Relaxed crystal structures

KAsTeO6 (P312), relaxed in r2SCAN:
{"group": "P312", "cell": {"a": 5.017, "c": 6.048}, "sites": [["K", "1a", 0, 0, 0], ["As", "1d", "1/3", "2/3", 0.5], ["Te", "1f", "2/3", "1/3", 0.5], ["O", "6l", 0.0132, 0.3881, 0.6758]]}

KAsTeO6 (Imma), no spin, relaxed in r2SCAN:
{"group": "Imma", "cell": {"a": 7.067, "b": 6.746, "c": 9.756}, "sites": [["K", "4e", 0, 0.25, 0.644], ["As", "4a", 0, 0, 0], ["Te", "4c", 0.25, 0.25, 0.25], ["O", "4e", 0, 0.25, 0.3335], ["O", "4e", 0, 0.25, 0.9375], ["O", "16j", 0.1893, 0.4596, 0.1264]]}
